Relaxed structures: Fddd SrN6(001) on I-4 ZnGa2Te4(001)

2 cells of SrN6(001) on 2 of ZnGa2Te4(001), with [100] along [100]; the film is strained by +3.4% and −2.1% in the plane and +0.8% along its normal. The learned potential PET-MAD placed the film on the substrate, for up to three pairs of terminations. DFT then relaxed up to 6 Å on each side of the interface, with the rest of the substrate held and the rest of the film rigid, and the same atoms of each slab alone.

The interface (16 Ga, 84 N, 14 Sr, 32 Te and 8 Zn atoms), relaxed in r2SCAN+rVV10:
154
Lattice="5.9775 0 0 0 11.9549 0 0 0 60.48" pbc="T T F"
Ga 2.895 11.887 7.07
Te 1.328 1.666 8.846
Te 4.63 10.312 8.837
Te 4.006 4.975 8.911
Te 1.985 6.967 8.909
Ga 5.97 0.007 10.382
Zn 2.878 2.99 10.483
Ga 0.003 5.982 10.502
Zn 3.096 8.971 10.476
Te 4.394 1.435 11.99
Te 1.575 10.527 11.983
Te 1.542 4.595 12.112
Te 4.434 7.367 12.105
Ga 0 2.989 13.451
Ga 0 8.966 13.451
Te 1.596 1.409 14.829
Te 4.381 4.569 14.829
Te 1.596 7.386 14.829
Te 4.381 10.546 14.829
Zn 0 0 16.406
Ga 2.989 2.989 16.406
Zn 0 5.978 16.406
Ga 2.989 8.966 16.406
Te 4.569 1.596 17.984
Te 1.409 4.381 17.984
Te 4.569 7.574 17.984
Te 1.409 10.359 17.984
Ga 2.989 0 19.362
Ga 2.989 5.978 19.362
Te 1.393 1.58 20.74
Te 4.585 4.397 20.74
Te 1.393 7.558 20.74
Te 4.585 10.375 20.74
Ga 0 0 22.318
Zn 2.989 2.989 22.318
Ga 0 5.978 22.318
Zn 2.989 8.966 22.318
Te 4.397 1.393 23.895
Te 1.58 4.585 23.895
Te 4.397 7.37 23.895
Te 1.58 10.562 23.895
Ga 0 2.989 25.273
Ga 0 8.966 25.273
Te 1.661 7.339 26.58
Te 4.368 10.589 26.607
Te 1.557 1.35 26.654
Te 4.314 4.544 26.655
Zn 0.033 5.955 28.117
Ga 3.076 2.781 28.246
Ga 2.89 9.085 28.163
Zn 5.926 11.952 28.355
Te 4.789 7.795 29.744
Te 1.254 4.191 29.78
Te 1.288 10.211 29.802
Te 4.554 1.583 29.951
Ga 3.152 5.855 30.135
N 3.667 5.441 32.216
N 4.822 5.46 32.513
N 1.167 0.422 32.644
N 2.161 11.761 32.703
N 5.942 5.469 32.778
N 3.147 11.133 32.756
Sr 5.127 11.896 33.996
Sr 2.035 5.871 34.18
N 5.719 2.121 35.438
N 0.602 2.911 35.443
N 2.729 8.101 35.359
N 3.599 8.891 35.389
N 4.462 9.675 35.444
N 2.953 0.745 35.518
N 1.465 3.706 35.478
N 4.218 5.09 35.507
N 1.273 11.068 35.545
N 2.114 11.884 35.547
N 5.047 5.918 35.551
N 5.878 6.741 35.562
Sr 3.604 2.876 36.924
Sr 0.62 8.92 36.92
N 4.025 0.371 38.355
N 3.163 5.381 38.369
N 2.103 5.872 38.373
N 1.037 6.348 38.355
N 0.174 11.359 38.369
N 5.092 11.85 38.373
N 1.676 2.414 38.515
N 0.604 2.861 38.534
N 4.665 8.391 38.515
N 3.592 8.839 38.534
N 5.503 3.336 38.573
N 2.514 9.314 38.573
Sr 5.092 5.881 39.903
Sr 2.103 11.858 39.903
N 2.522 2.424 41.266
N 3.601 2.901 41.289
N 4.681 3.375 41.299
N 5.51 8.401 41.266
N 0.612 8.879 41.289
N 1.692 9.353 41.299
N 0.177 0.39 41.442
N 1.044 5.393 41.445
N 2.102 5.881 41.429
N 3.166 6.367 41.442
N 4.033 11.371 41.445
N 5.09 11.859 41.429
Sr 0.616 2.882 42.835
Sr 3.605 8.86 42.835
N 1.037 0.371 44.205
N 0.174 5.381 44.218
N 5.092 5.872 44.222
N 4.025 6.348 44.205
N 3.163 11.359 44.218
N 2.103 11.85 44.222
N 4.665 2.414 44.364
N 3.592 2.861 44.384
N 2.514 3.336 44.422
N 1.676 8.391 44.364
N 0.604 8.839 44.384
N 5.503 9.314 44.422
Sr 2.103 5.881 45.752
Sr 5.092 11.858 45.752
N 5.51 2.424 47.115
N 0.612 2.901 47.139
N 1.692 3.375 47.149
N 2.522 8.401 47.115
N 3.601 8.879 47.139
N 4.681 9.353 47.149
N 3.166 0.39 47.291
N 4.033 5.393 47.294
N 5.09 5.881 47.278
N 0.177 6.367 47.291
N 1.044 11.371 47.294
N 2.102 11.859 47.278
Sr 3.6 2.839 48.752
Sr 0.612 8.816 48.752
N 4.289 0.691 50.187
N 1.474 2.045 50.244
N 5.729 3.626 50.247
N 2.92 4.98 50.193
N 2.11 5.824 50.173
N 1.3 6.669 50.187
N 4.463 8.023 50.244
N 2.741 9.603 50.247
N 5.908 10.958 50.193
N 5.098 11.802 50.173
N 0.613 2.836 50.265
N 3.602 8.813 50.265
Sr 5.099 5.825 51.55
Sr 2.11 11.803 51.55
N 0.267 0.066 53.2
N 0.961 5.607 53.212
N 2.109 5.823 53.204
N 3.256 6.043 53.2
N 3.95 11.585 53.212
N 5.098 11.8 53.204

The strained slab of Fddd SrN6(001) alone (84 N and 14 Sr atoms), relaxed in r2SCAN+rVV10:
98
Lattice="5.9775 0 0 0 11.9549 0 0 0 34.56" pbc="T T F"
N 0.957 0.067 6.931
N 0.257 5.56 6.932
N 5.09 5.803 6.937
N 3.946 6.047 6.934
N 3.246 11.542 6.929
N 2.101 11.782 6.935
Sr 2.101 5.803 8.544
Sr 5.09 11.78 8.542
N 2.904 0.677 9.938
N 5.725 2.018 9.893
N 0.604 2.815 9.881
N 1.462 3.613 9.897
N 5.891 6.654 9.939
N 2.735 7.996 9.893
N 3.592 8.793 9.881
N 4.45 9.59 9.895
N 4.283 4.95 9.953
N 5.088 5.802 9.958
N 1.294 10.928 9.952
N 2.099 11.78 9.957
Sr 3.593 2.805 11.355
Sr 0.605 8.783 11.355
N 4.011 0.266 12.8
N 3.148 5.276 12.813
N 2.089 5.767 12.817
N 1.022 6.243 12.8
N 0.159 11.254 12.813
N 5.077 11.744 12.817
N 1.662 2.308 12.959
N 0.589 2.756 12.979
N 5.488 3.231 13.017
N 4.65 8.286 12.959
N 3.578 8.733 12.979
N 2.5 9.208 13.017
Sr 5.077 5.775 14.348
Sr 2.088 11.753 14.348
N 2.507 2.318 15.711
N 3.586 2.796 15.734
N 4.666 3.27 15.744
N 5.495 8.296 15.711
N 0.598 8.773 15.734
N 1.677 9.247 15.744
N 0.162 0.284 15.887
N 1.03 5.288 15.889
N 2.087 5.776 15.873
N 3.151 6.262 15.887
N 4.018 11.265 15.889
N 5.075 11.753 15.873
Sr 0.601 2.777 17.28
Sr 3.59 8.754 17.28
N 1.022 0.266 18.649
N 4.011 6.243 18.649
N 0.159 5.276 18.663
N 5.077 5.767 18.667
N 3.148 11.254 18.663
N 2.089 11.744 18.667
N 4.65 2.308 18.809
N 3.578 2.756 18.828
N 1.662 8.286 18.809
N 0.589 8.733 18.828
N 2.5 3.231 18.866
N 5.488 9.208 18.866
Sr 2.088 5.775 20.197
Sr 5.077 11.753 20.197
N 5.495 2.318 21.56
N 0.598 2.796 21.583
N 1.677 3.27 21.593
N 2.507 8.296 21.56
N 3.586 8.773 21.583
N 4.666 9.247 21.593
N 3.151 0.284 21.736
N 4.018 5.288 21.738
N 5.075 5.776 21.723
N 0.162 6.262 21.736
N 1.03 11.265 21.738
N 2.087 11.753 21.723
Sr 3.586 2.733 23.196
Sr 0.597 8.711 23.196
N 4.274 0.586 24.632
N 2.905 4.875 24.637
N 2.095 5.719 24.617
N 1.286 6.563 24.632
N 5.894 10.852 24.637
N 5.084 11.696 24.617
N 1.459 1.94 24.689
N 0.598 2.73 24.709
N 5.715 3.52 24.691
N 4.448 7.918 24.689
N 3.587 8.708 24.709
N 2.726 9.498 24.691
Sr 5.084 5.72 25.995
Sr 2.095 11.697 25.995
N 2.094 5.718 27.649
N 3.241 5.938 27.645
N 5.083 11.695 27.649
N 0.253 11.915 27.645
N 0.946 5.502 27.657
N 3.935 11.479 27.657

The interface (16 Ga, 84 N, 14 Sr, 32 Te and 8 Zn atoms), relaxed in r2SCAN+rVV10:
154
Lattice="5.9775 0 0 0 11.9549 0 0 0 60.48" pbc="T T F"
Ga 2.895 11.887 7.653
Te 1.328 1.666 9.429
Te 4.63 10.312 9.42
Te 4.006 4.975 9.494
Te 1.985 6.967 9.492
Ga 5.97 0.007 10.965
Zn 2.878 2.99 11.066
Ga 0.003 5.982 11.085
Zn 3.096 8.971 11.059
Te 4.394 1.435 12.573
Te 1.575 10.527 12.566
Te 1.542 4.595 12.695
Te 4.434 7.367 12.688
Ga 0 2.989 14.034
Ga 0 8.966 14.034
Te 1.596 1.409 15.412
Te 4.381 4.569 15.412
Te 1.596 7.386 15.412
Te 4.381 10.546 15.412
Zn 0 0 16.989
Ga 2.989 2.989 16.989
Zn 0 5.978 16.989
Ga 2.989 8.966 16.989
Te 4.569 1.596 18.567
Te 1.409 4.381 18.567
Te 4.569 7.574 18.567
Te 1.409 10.359 18.567
Ga 2.989 0 19.945
Ga 2.989 5.978 19.945
Te 1.393 1.58 21.323
Te 4.585 4.397 21.323
Te 1.393 7.558 21.323
Te 4.585 10.375 21.323
Ga 0 0 22.901
Zn 2.989 2.989 22.901
Ga 0 5.978 22.901
Zn 2.989 8.966 22.901
Te 4.397 1.393 24.478
Te 1.58 4.585 24.478
Te 4.397 7.37 24.478
Te 1.58 10.562 24.478
Ga 0 2.989 25.856
Ga 0 8.966 25.856
Te 1.653 7.348 27.136
Te 4.324 4.567 27.211
Te 4.444 10.617 27.234
Te 1.566 1.355 27.254
Zn 0.048 5.955 28.683
Ga 2.861 9.108 28.681
Ga 3.09 2.814 28.805
Zn 0.025 11.941 29.04
Te 4.686 7.807 30.195
Te 1.285 4.238 30.364
Te 4.641 1.72 30.511
Te 1.571 10.351 30.478
Ga 3.258 5.791 30.758
N 4.212 5.119 32.421
N 1.592 1.625 32.658
N 5.134 5.827 32.73
N 0.98 0.651 32.86
N 0.03 6.536 32.948
N 0.349 11.633 33.029
Sr 0.301 9.219 33.739
Sr 3.287 3.032 33.829
N 4.118 8.249 34.988
N 3.29 9.08 35.054
N 2.464 9.91 35.094
N 3.979 0.884 35.239
N 5.442 3.958 35.166
N 2.598 5.305 35.21
N 0.306 3.148 35.314
N 1.833 6.19 35.322
N 1.147 2.349 35.434
N 4.728 11.95 35.412
N 1.08 7.079 35.461
N 5.462 11.061 35.613
Sr 1.791 0.09 36.677
Sr 4.801 6.133 36.651
N 2.226 2.669 38.109
N 3.293 3.145 38.127
N 4.352 3.636 38.123
N 5.215 8.646 38.109
N 0.304 9.123 38.127
N 1.363 9.613 38.123
N 4.782 0.178 38.288
N 5.854 0.626 38.269
N 0.715 5.681 38.327
N 1.793 6.156 38.288
N 2.866 6.603 38.269
N 3.704 11.658 38.327
Sr 0.303 3.137 39.657
Sr 3.292 9.114 39.657
N 1.802 0.139 41.044
N 0.722 0.616 41.02
N 4.79 6.116 41.044
N 3.711 6.594 41.02
N 5.87 5.642 41.054
N 2.881 11.62 41.054
N 4.355 2.65 41.196
N 3.291 3.136 41.183
N 2.234 3.624 41.199
N 1.366 8.627 41.196
N 0.302 9.114 41.183
N 5.223 9.601 41.199
Sr 4.794 0.158 42.589
Sr 1.805 6.135 42.589
N 5.215 2.669 43.959
N 0.304 3.145 43.976
N 1.363 3.636 43.972
N 2.226 8.646 43.959
N 3.293 9.123 43.976
N 4.352 9.613 43.972
N 1.793 0.178 44.138
N 2.866 0.626 44.118
N 4.782 6.156 44.138
N 5.854 6.603 44.118
N 3.704 5.681 44.176
N 0.715 11.658 44.176
Sr 3.292 3.137 45.507
Sr 0.303 9.114 45.507
N 4.79 0.139 46.893
N 3.711 0.616 46.87
N 2.881 5.642 46.903
N 1.802 6.116 46.893
N 0.722 6.594 46.87
N 5.87 11.62 46.903
N 1.366 2.65 47.046
N 0.302 3.136 47.032
N 5.223 3.624 47.048
N 4.355 8.627 47.046
N 3.291 9.114 47.032
N 2.234 9.601 47.048
Sr 1.8 0.203 48.515
Sr 4.788 6.18 48.515
N 4.789 0.212 49.933
N 5.6 1.055 49.907
N 3.29 3.197 49.931
N 0.99 5.344 49.92
N 1.8 6.189 49.933
N 2.612 7.032 49.907
N 0.301 9.175 49.931
N 3.979 11.322 49.92
N 2.447 2.386 49.953
N 4.135 4.006 49.957
N 5.436 8.363 49.953
N 1.146 9.984 49.957
Sr 0.301 3.201 51.342
Sr 3.29 9.178 51.342
N 1.79 0.212 52.712
N 1.267 1.261 52.728
N 5.301 5.141 52.711
N 4.779 6.19 52.712
N 4.256 7.238 52.728
N 2.313 11.118 52.711

The strained slab of Fddd SrN6(001) alone (84 N and 14 Sr atoms), relaxed in r2SCAN+rVV10:
98
Lattice="5.9775 0 0 0 11.9549 0 0 0 33.6" pbc="T T F"
N 1.808 0.14 6.73
N 2.34 1.183 6.71
N 4.26 5.075 6.736
N 4.795 6.118 6.73
N 5.329 7.161 6.709
N 1.275 11.051 6.736
Sr 3.301 3.12 8.032
Sr 0.313 9.097 8.032
N 4.79 0.123 9.491
N 3.995 0.985 9.498
N 1.153 2.296 9.451
N 0.31 3.111 9.477
N 5.445 3.925 9.47
N 2.595 5.238 9.513
N 1.801 6.1 9.491
N 1.006 6.962 9.497
N 4.142 8.274 9.45
N 3.299 9.088 9.477
N 2.456 9.902 9.47
N 5.584 11.216 9.511
Sr 1.805 0.13 10.871
Sr 4.793 6.107 10.871
N 2.221 2.66 12.326
N 3.288 3.136 12.343
N 4.347 3.627 12.339
N 5.21 8.638 12.326
N 0.299 9.114 12.343
N 1.358 9.605 12.339
N 4.777 0.17 12.505
N 5.849 0.617 12.485
N 0.71 5.672 12.543
N 1.788 6.147 12.505
N 2.861 6.595 12.485
N 3.699 11.65 12.543
Sr 0.298 3.128 13.873
Sr 3.287 9.105 13.873
N 0.717 0.608 15.237
N 3.706 6.585 15.237
N 1.797 0.13 15.26
N 5.865 5.633 15.27
N 4.785 6.107 15.26
N 2.876 11.611 15.27
N 4.35 2.642 15.413
N 3.286 3.127 15.399
N 2.229 3.615 15.415
N 1.361 8.619 15.413
N 0.297 9.105 15.399
N 5.217 9.593 15.415
Sr 4.789 0.149 16.806
Sr 1.8 6.127 16.806
N 5.21 2.66 18.175
N 0.299 3.136 18.193
N 1.358 3.627 18.188
N 2.221 8.638 18.175
N 3.288 9.114 18.193
N 4.347 9.605 18.188
N 2.861 0.617 18.335
N 5.849 6.595 18.335
N 1.788 0.17 18.354
N 3.699 5.672 18.392
N 4.777 6.147 18.354
N 0.71 11.65 18.392
Sr 3.287 3.128 19.723
Sr 0.298 9.105 19.723
N 4.785 0.13 21.109
N 3.706 0.608 21.086
N 2.876 5.633 21.119
N 1.797 6.107 21.109
N 0.717 6.585 21.086
N 5.865 11.611 21.119
N 0.297 3.127 21.249
N 3.286 9.105 21.249
N 1.361 2.642 21.262
N 5.217 3.615 21.264
N 4.35 8.619 21.262
N 2.229 9.593 21.264
Sr 1.795 0.194 22.731
Sr 4.783 6.172 22.731
N 4.784 0.203 24.15
N 5.595 1.046 24.123
N 3.285 3.188 24.147
N 0.985 5.336 24.137
N 1.795 6.181 24.15
N 2.607 7.023 24.123
N 0.296 9.166 24.147
N 3.974 11.313 24.137
N 2.442 2.377 24.169
N 4.13 3.998 24.173
N 5.431 8.354 24.169
N 1.141 9.975 24.173
Sr 0.296 3.192 25.559
Sr 3.285 9.17 25.559
N 1.785 0.203 26.928
N 1.262 1.252 26.944
N 5.296 5.132 26.927
N 4.774 6.181 26.928
N 4.251 7.23 26.944
N 2.308 11.109 26.927
